Relaxed surfaces of CsPb26FSe26 (Fm-3m)

Miller indices refer to the conventional cell with roughly a = 18.6 Å. A slab's termination, or an adsorbate's site, needn't be the most stable one. Unless it was free, the lattice is the bulk crystal's, which may come from another functional.

A (100) slab (2 Cs, 2 F, 52 Pb and 52 Se atoms), relaxed in r2SCAN with the first 36 atoms held:
108
Lattice="13.1145 0 0 0 13.1145 0 0 0 31.9512" pbc="T T F"
Cs 0 0 14.488
Pb 4.399 0 14.488
Pb 8.716 0 14.488
Se 6.557 2.175 14.488
Se 2.421 2.421 14.488
Se 10.693 2.421 14.488
Pb 0 4.399 14.488
Pb 4.453 4.453 14.488
Pb 8.661 4.453 14.488
Se 2.175 6.557 14.488
F 6.557 6.557 14.488
Se 10.94 6.557 14.488
Pb 0 8.716 14.488
Pb 4.453 8.661 14.488
Pb 8.661 8.661 14.488
Se 2.421 10.693 14.488
Se 10.693 10.693 14.488
Se 6.557 10.94 14.488
Pb 6.557 6.557 17.463
Se 4.374 0 17.581
Se 8.74 0 17.581
Pb 2.199 2.199 17.598
Pb 6.557 2.182 17.582
Pb 10.915 2.199 17.598
Se 0 4.374 17.581
Se 4.366 4.366 17.587
Se 8.748 4.366 17.587
Pb 2.182 6.557 17.582
Pb 10.933 6.557 17.582
Se 0 8.74 17.581
Se 4.366 8.748 17.587
Se 8.748 8.748 17.587
Pb 2.199 10.915 17.598
Pb 6.557 10.933 17.582
Pb 10.915 10.915 17.598
Se 0 0 17.912
Pb 0 0 8.238
Se 2.203 2.203 8.33
Se 6.557 2.184 8.348
Se 10.911 2.203 8.33
Se 2.184 6.557 8.348
Se 10.931 6.557 8.348
Se 2.203 10.911 8.33
Se 6.557 10.931 8.348
Se 10.911 10.911 8.33
Pb 4.377 0 8.389
Pb 8.737 0 8.389
Pb 0 4.377 8.389
Pb 4.367 4.367 8.406
Pb 8.747 4.367 8.406
Pb 0 8.737 8.389
Pb 4.367 8.747 8.406
Pb 8.747 8.747 8.406
Se 6.557 6.557 8.554
Se 0 0 11.04
Pb 2.184 2.184 11.236
Pb 10.931 2.184 11.236
Pb 2.184 10.931 11.236
Pb 10.931 10.931 11.236
Se 4.372 0 11.269
Se 8.742 0 11.269
Pb 6.557 2.183 11.258
Se 0 4.372 11.269
Se 4.367 4.367 11.276
Se 8.748 4.367 11.276
Pb 2.183 6.557 11.258
Pb 10.931 6.557 11.258
Se 0 8.742 11.269
Se 4.367 8.748 11.276
Se 8.748 8.748 11.276
Pb 6.557 10.931 11.258
Pb 6.557 6.557 11.39
Se 6.557 6.557 20.496
Pb 4.354 0 20.776
Pb 8.76 0 20.776
Se 2.195 2.195 20.776
Se 6.557 2.186 20.769
Se 10.92 2.195 20.776
Pb 0 4.354 20.776
Pb 4.413 4.413 20.787
Pb 8.701 4.413 20.787
Se 2.186 6.557 20.769
Se 10.929 6.557 20.769
Pb 4.413 8.701 20.787
Pb 8.701 8.701 20.787
Pb 0 8.76 20.776
Se 2.195 10.92 20.776
Se 6.557 10.929 20.769
Se 10.92 10.92 20.776
Pb 0 0 20.914
F 0 0 23.28
Pb 6.557 2.139 23.635
Pb 2.202 2.202 23.644
Pb 10.913 2.202 23.644
Pb 2.139 6.557 23.635
Pb 10.976 6.557 23.635
Pb 2.202 10.913 23.644
Pb 10.913 10.913 23.644
Pb 6.557 10.976 23.635
Se 4.389 0 23.705
Se 8.726 0 23.705
Se 4.212 4.212 23.731
Se 8.902 4.212 23.731
Se 0 4.389 23.705
Se 0 8.726 23.705
Se 4.212 8.902 23.731
Se 8.902 8.902 23.731
Cs 6.557 6.557 24.925

A (100) slab (2 Cs, 2 F, 52 Pb and 52 Se atoms), relaxed in r2SCAN:
108
Lattice="13.1145 0 0 0 13.1145 0 0 0 32.5011" pbc="T T F"
Pb 6.557 6.557 8.309
Se 0 0 8.434
Se 4.369 0 8.548
Se 8.745 0 8.548
Se 0 4.369 8.548
Se 4.386 4.386 8.486
Se 8.729 4.386 8.486
Se 0 8.745 8.548
Se 4.386 8.729 8.486
Se 8.729 8.729 8.486
Pb 2.146 2.146 8.574
Pb 10.968 2.146 8.574
Pb 6.557 2.188 8.555
Pb 2.188 6.557 8.555
Pb 10.927 6.557 8.555
Pb 6.557 10.927 8.555
Pb 2.146 10.968 8.574
Pb 10.968 10.968 8.574
F 6.557 6.557 10.54
Pb 4.445 4.445 11.333
Pb 8.669 4.445 11.333
Pb 4.445 8.669 11.333
Pb 8.669 8.669 11.333
Pb 4.396 0 11.415
Pb 8.718 0 11.415
Se 6.557 2.179 11.42
Se 2.415 2.415 11.427
Se 10.7 2.415 11.427
Pb 0 4.396 11.415
Se 2.179 6.557 11.42
Se 10.936 6.557 11.42
Pb 0 8.718 11.415
Se 2.415 10.7 11.427
Se 10.7 10.7 11.427
Se 6.557 10.936 11.42
Cs 0 0 11.854
Pb 6.557 6.557 14.536
Se 4.373 0 14.791
Se 8.741 0 14.791
Pb 2.206 2.206 14.832
Pb 6.557 2.172 14.763
Pb 10.909 2.206 14.832
Se 0 4.373 14.791
Se 4.356 4.356 14.758
Se 8.759 4.356 14.758
Pb 2.172 6.557 14.763
Pb 10.942 6.557 14.763
Se 0 8.741 14.791
Se 4.356 8.759 14.758
Se 8.759 8.759 14.758
Pb 2.206 10.909 14.832
Pb 6.557 10.942 14.763
Pb 10.909 10.909 14.832
Se 0 0 15.216
Se 6.557 6.557 17.285
Pb 4.385 0 17.738
Pb 8.73 0 17.738
Se 2.201 2.201 17.743
Se 6.557 2.184 17.71
Se 10.913 2.201 17.743
Pb 0 4.385 17.738
Pb 4.351 4.351 17.669
Pb 8.763 4.351 17.669
Se 2.184 6.557 17.71
Se 10.931 6.557 17.71
Pb 0 8.73 17.738
Pb 4.351 8.763 17.669
Pb 8.763 8.763 17.669
Se 2.201 10.913 17.743
Se 6.557 10.931 17.71
Se 10.913 10.913 17.743
Pb 0 0 17.965
Cs 6.557 6.557 20.647
Se 4.378 0 21.081
Se 8.736 0 21.081
Pb 6.557 2.161 21.086
Se 4.142 4.142 21.074
Se 8.972 4.142 21.074
Se 0 4.378 21.081
Pb 2.161 6.557 21.086
Pb 10.954 6.557 21.086
Se 0 8.736 21.081
Se 4.142 8.972 21.074
Se 8.972 8.972 21.074
Pb 6.557 10.954 21.086
Pb 2.112 2.112 21.168
Pb 11.003 2.112 21.168
Pb 2.112 11.003 21.168
Pb 11.003 11.003 21.168
F 0 0 21.961
Pb 4.37 0 23.946
Pb 8.745 0 23.946
Pb 0 4.37 23.946
Pb 4.411 4.411 23.927
Pb 8.703 4.411 23.927
Pb 0 8.745 23.946
Pb 4.411 8.703 23.927
Pb 8.703 8.703 23.927
Se 2.172 2.172 24.015
Se 6.557 2.188 23.953
Se 10.943 2.172 24.015
Se 2.188 6.557 23.953
Se 10.927 6.557 23.953
Se 2.172 10.943 24.015
Se 6.557 10.927 23.953
Se 10.943 10.943 24.015
Se 6.557 6.557 24.067
Pb 0 0 24.192

A (210) slab (3 Cs, 3 F, 78 Pb and 78 Se atoms), relaxed in r2SCAN:
162
Lattice="18.5467 0 0 -9.2734 20.7359 0 0 0 27.7367" pbc="T T F"
Se 9.273 20.645 8.329
Se 6.206 0.004 8.399
Se 12.34 0.004 8.399
Se 3.131 6.928 8.385
Se 15.416 6.928 8.385
Pb 0 7.055 8.413
Se 0 13.729 8.387
Se 6.191 13.774 8.448
Se 12.356 13.774 8.448
Cs 0 17.173 8.485
Pb 3.097 0.011 8.554
Pb 15.45 0.011 8.554
Pb 9.273 0.265 8.623
Se 9.273 6.791 8.594
Pb 6.163 6.942 8.604
Pb 12.383 6.942 8.604
Pb -2.989 13.83 8.608
Pb 2.989 13.83 8.608
Pb 9.273 13.837 8.674
Pb 0 2.433 9.641
Se 3.093 2.61 9.701
Pb 6.146 2.559 9.698
Pb 12.401 2.559 9.698
Se 15.454 2.61 9.701
Pb -3.085 9.463 9.708
Pb 3.085 9.463 9.708
Se 6.189 9.548 9.738
Se 12.358 9.548 9.738
Se 0 9.597 9.713
Pb -6.167 16.302 9.715
Pb 6.167 16.302 9.715
Se -3.283 16.438 9.714
Se 3.283 16.438 9.714
Se 9.273 2.782 9.776
Pb 9.273 9.406 9.777
F 9.273 15.706 9.874
Se 0 5.628 10.812
Pb 3.065 5.563 10.945
Pb 15.482 5.563 10.945
Pb 6.163 12.442 11.02
Pb 12.384 12.442 11.02
Pb 0 12.554 10.965
Pb 9.273 19.301 10.961
Pb -3.098 19.391 11.012
Pb 3.098 19.391 11.012
Se 6.176 5.58 11.117
Pb 9.273 5.573 11.149
Se 12.371 5.58 11.117
Se -3.091 12.481 11.142
Se 3.091 12.481 11.142
Se -6.157 19.412 11.089
Se 6.157 19.412 11.089
Se 9.273 12.428 11.151
Se 0 19.666 11.18
Se 0 1.135 12.228
Pb 3.114 1.433 12.424
Se 6.192 1.429 12.362
Se 12.355 1.429 12.362
Pb 15.433 1.433 12.424
Se -3.089 8.321 12.369
Se 3.089 8.321 12.369
Pb 0 8.392 12.373
Se -6.19 15.245 12.401
Se 6.19 15.245 12.401
Pb -3.059 15.293 12.441
Pb 3.059 15.293 12.441
Pb 9.273 1.638 12.506
Se 9.273 8.349 12.451
Pb 6.164 8.38 12.457
Pb 12.383 8.38 12.457
Se 0 15.202 12.524
Pb 9.273 15.177 12.573
Se -3.097 17.99 13.836
Pb 0 17.951 13.797
Se 3.097 17.99 13.836
Cs 0 4.147 13.868
Se 3.424 4.147 13.868
Pb 6.218 4.147 13.868
F 9.273 4.147 13.868
Pb 12.329 4.147 13.868
Se 15.123 4.147 13.868
Se 0 11.009 13.875
Se 6.177 11.04 13.901
Se 12.37 11.04 13.901
Pb -3.058 11.068 13.88
Pb 3.058 11.068 13.88
Pb 9.273 11.079 13.94
Pb -6.216 17.962 13.857
Pb 6.216 17.962 13.857
Se 9.273 18.021 13.862
Pb 9.273 6.656 15.231
Se 9.273 13.828 15.212
Pb 0 13.853 15.164
Pb 3.114 6.861 15.313
Pb 15.433 6.861 15.313
Pb 6.214 13.737 15.296
Pb 12.333 13.737 15.296
Se -3.084 13.785 15.336
Se 3.084 13.785 15.336
Pb -3.109 20.65 15.28
Se 0 20.681 15.286
Pb 3.109 20.65 15.28
Se 6.192 6.866 15.375
Se 12.355 6.866 15.375
Pb 9.273 20.638 15.364
Se -6.184 20.71 15.368
Se 6.184 20.71 15.368
Se 0 7.159 15.509
Se 6.176 2.714 16.62
Pb 9.273 2.721 16.587
Se 12.371 2.714 16.62
Se 9.273 9.364 16.557
Se -3.116 9.619 16.647
Se 3.116 9.619 16.647
Se -6.182 16.55 16.595
Se 6.182 16.55 16.595
Se 0 16.602 16.586
Pb 6.176 9.639 16.725
Pb 12.371 9.639 16.725
Pb -3.111 16.588 16.716
Pb 3.111 16.588 16.716
Pb 3.065 2.731 16.792
Pb 15.482 2.731 16.792
Pb 0 9.729 16.776
Pb 9.273 16.476 16.772
Se 0 2.667 16.925
F 0 13.324 17.863
Se 9.273 5.512 17.961
Se 3.093 5.684 18.036
Pb 6.146 5.736 18.039
Pb 12.401 5.736 18.039
Se 15.454 5.684 18.036
Se 5.99 12.592 18.022
Se 12.557 12.592 18.022
Pb -3.106 12.729 18.022
Pb 3.106 12.729 18.022
Se 9.273 19.433 18.024
Se -3.085 19.482 17.999
Se 3.085 19.482 17.999
Pb -6.189 19.567 18.029
Pb 0 19.624 17.96
Pb 6.189 19.567 18.029
Pb 0 5.862 18.095
Pb 6.163 1.352 19.133
Pb 12.383 1.352 19.133
Se 9.273 1.504 19.143
Pb 9.273 8.029 19.114
Pb -6.284 15.2 19.128
Pb 0 15.193 19.063
Pb 6.284 15.2 19.128
Pb -3.097 8.283 19.183
Pb 3.097 8.283 19.183
Pb 0 1.239 19.324
Se 6.206 8.29 19.338
Se 12.34 8.29 19.338
Cs 9.273 11.857 19.252
Se -3.082 15.256 19.288
Se 3.082 15.256 19.288
Se 9.273 15.301 19.35
Se 3.131 1.366 19.351
Se 15.416 1.366 19.351
Se 0 8.385 19.408

A (311) slab (2 Cs, 2 F, 52 Pb and 52 Se atoms), relaxed in r2SCAN with the first 45 atoms held:
108
Lattice="13.1145 0 0 -6.5573 21.748 0 0 0 29.5675" pbc="T T F"
Se 0 13.322 12.584
Se 2.175 5.931 12.885
F 6.557 5.931 12.885
Se 10.94 5.931 12.885
Se 4.374 13.181 12.883
Se 8.74 13.181 12.883
Se -2.183 20.429 12.887
Se 2.183 20.429 12.887
Se 6.557 20.288 13.186
Pb 2.199 0.663 13.84
Pb 6.557 0.654 13.818
Pb 10.915 0.663 13.84
Pb 4.453 7.834 13.782
Pb 8.661 7.834 13.782
Pb 0 7.884 13.805
Pb -2.199 15.178 13.805
Pb 2.199 15.178 13.805
Pb 6.557 15.155 13.813
Se -2.421 9.673 14.649
Se 2.421 9.673 14.649
Se -4.366 17.133 14.74
Se 0 17.138 14.748
Se 4.366 17.133 14.74
Se 0 2.638 14.752
Se 4.366 2.628 14.754
Se 8.748 2.628 14.754
Se 6.557 9.895 14.754
Pb 6.557 4.662 15.576
Pb 2.182 4.612 15.683
Pb 10.933 4.612 15.683
Cs 0 11.863 15.681
Pb 4.399 11.863 15.681
Pb 8.716 11.863 15.681
Pb -2.182 19.113 15.678
Pb 2.182 19.113 15.678
Pb 6.557 19.063 15.785
Se 0 6.587 16.613
Se 4.366 6.592 16.622
Se 8.748 6.592 16.622
Se 6.557 13.83 16.608
Se -4.366 21.097 16.608
Se 0 21.087 16.61
Se 4.366 21.097 16.608
Se -2.421 14.052 16.713
Se 2.421 14.052 16.713
Pb -2.129 17.929 8.514
Pb 2.13 17.929 8.513
Pb 6.558 17.812 8.625
Se -4.311 19.573 9.086
Se 4.312 19.573 9.086
Se 0 19.723 9.138
Cs 0 0.523 9.221
Pb 0.001 14.715 10.224
Pb 4.366 0.083 10.412
Pb 8.749 0.083 10.412
Pb -2.209 7.384 10.384
Pb 2.211 7.384 10.384
Se -2.126 16.48 10.939
Se 2.128 16.48 10.939
Se 6.557 1.977 10.99
Se 0.001 9.067 11.001
Se 4.248 9.106 11.04
Se 8.867 9.106 11.039
Se 2.449 2.229 11.11
Se 10.666 2.229 11.11
Se 6.557 16.546 11.056
Pb 0.001 18.406 12.026
Pb -2.427 11.069 12.136
Pb 2.426 11.068 12.136
Pb -4.522 18.423 12.083
Pb 4.523 18.423 12.082
Pb 0 3.832 12.152
Pb 4.5 3.951 12.165
Pb 8.614 3.951 12.165
Pb 6.557 11.274 12.241
Pb 4.304 1.277 17.431
Pb 8.809 1.278 17.431
Pb 0 1.385 17.514
Pb -0.001 16.037 17.639
Pb -4.474 16.067 17.699
Pb 4.472 16.066 17.699
F 6.558 17.439 17.73
Pb -2.212 8.606 17.831
Pb 2.211 8.606 17.831
Pb 6.557 8.628 17.844
Se 6.557 3.389 18.13
Se 2.176 3.237 18.217
Se 10.939 3.238 18.217
Se 4.399 10.68 18.518
Se 8.714 10.679 18.518
Se -2.196 17.867 18.453
Se 2.195 17.867 18.454
Se -0.001 10.387 18.843
Pb 0 5.307 19.233
Pb 4.532 5.365 19.238
Pb 8.581 5.365 19.238
Pb 6.557 12.626 19.212
Pb -2.389 12.756 19.268
Pb 2.389 12.757 19.269
Se 6.557 7.123 20.197
Se -2.102 7.135 20.271
Se 2.103 7.135 20.271
Se -4.27 14.631 20.347
Se 4.27 14.632 20.348
Se 0 14.717 20.361
Pb -2.22 16.469 20.882
Pb 2.22 16.469 20.883
Pb 0 8.793 21.155

A (110) slab (2 Cs, 2 F, 52 Pb and 52 Se atoms), relaxed in r2SCAN with the first 72 atoms held:
108
Lattice="13.1145 0 0 0 18.5467 0 0 0 31.8437" pbc="T T F"
Cs 0 0 12.643
Pb 4.399 0 12.643
Pb 8.716 0 12.643
Se 4.374 3.093 12.643
Se 8.74 3.093 12.643
Se 0 3.424 12.643
Pb 4.376 6.179 12.643
Pb 8.739 6.179 12.643
Pb 0 6.298 12.643
F 0 9.273 12.643
Se 4.382 9.273 12.643
Se 8.732 9.273 12.643
Pb 0 12.249 12.643
Pb 4.376 12.367 12.643
Pb 8.739 12.367 12.643
Se 0 15.123 12.643
Se 4.374 15.454 12.643
Se 8.74 15.454 12.643
Pb 2.104 9.273 14.747
Pb 11.01 9.273 14.747
Se 6.557 0 14.818
Pb 2.199 3.11 14.843
Pb 6.557 3.094 14.825
Pb 10.915 3.11 14.843
Se 2.191 6.175 14.834
Se 6.557 6.18 14.826
Se 10.923 6.175 14.834
Pb 6.557 9.273 14.802
Se 2.191 12.372 14.834
Se 6.557 12.366 14.826
Se 10.923 12.372 14.834
Pb 2.199 15.436 14.843
Pb 10.915 15.436 14.843
Pb 6.557 15.453 14.825
Se 2.421 0 15.064
Se 10.693 0 15.064
Se 4.136 9.273 16.779
Se 8.978 9.273 16.779
Pb 0 0 17.042
Se 0 3.093 17.017
Se 4.366 3.099 17.009
Se 8.748 3.099 17.009
Pb 0 6.179 17.019
Pb 4.358 6.163 17.001
Pb 8.757 6.163 17.001
Se 0 9.273 17.026
Pb 0 12.367 17.019
Pb 4.358 12.384 17.001
Pb 8.757 12.384 17.001
Se 4.366 15.448 17.009
Se 8.748 15.448 17.009
Se 0 15.454 17.017
Pb 4.453 0 17.096
Pb 8.661 0 17.096
Se 2.175 0 19.2
F 6.557 0 19.2
Se 10.94 0 19.2
Pb 6.557 2.976 19.2
Pb 2.182 3.094 19.2
Pb 10.933 3.094 19.2
Se 6.557 5.85 19.2
Se 2.183 6.18 19.2
Se 10.931 6.18 19.2
Pb 2.159 9.273 19.2
Cs 6.557 9.273 19.2
Pb 10.956 9.273 19.2
Se 2.183 12.366 19.2
Se 10.931 12.366 19.2
Se 6.557 12.697 19.2
Pb 2.182 15.453 19.2
Pb 10.933 15.453 19.2
Pb 6.557 15.571 19.2
Se 4.405 3.121 8.423
Se 4.405 15.425 8.423
Pb 4.52 0 8.482
Se 4.199 9.273 8.547
Pb 4.346 6.171 8.589
Pb 4.346 12.375 8.589
Se 2.439 0 10.317
Se 6.57 0 10.504
Pb 2.352 3.084 10.466
Pb 6.433 3.096 10.498
Se 2.23 6.179 10.494
Se 6.498 6.189 10.475
Pb 6.401 9.273 10.497
Se 2.23 12.368 10.494
Se 6.498 12.358 10.475
Pb 2.352 15.463 10.466
Pb 6.433 15.451 10.498
Pb 2.242 9.273 10.583
Pb 8.8 0 21.261
Pb 12.958 0 21.347
Se 8.787 3.094 21.349
Pb 12.99 6.177 21.346
Se 0.013 9.273 21.34
Pb 12.99 12.369 21.346
Se 8.787 15.452 21.349
Se 13.055 3.085 21.369
Pb 8.909 6.19 21.377
Pb 8.909 12.357 21.377
Se 13.055 15.462 21.369
Se 8.996 9.273 21.527
Se 10.756 0 23.297
Pb 10.904 3.102 23.255
Pb 10.904 15.445 23.255
Se 10.963 6.152 23.421
Pb 11.077 9.273 23.362
Se 10.963 12.395 23.421
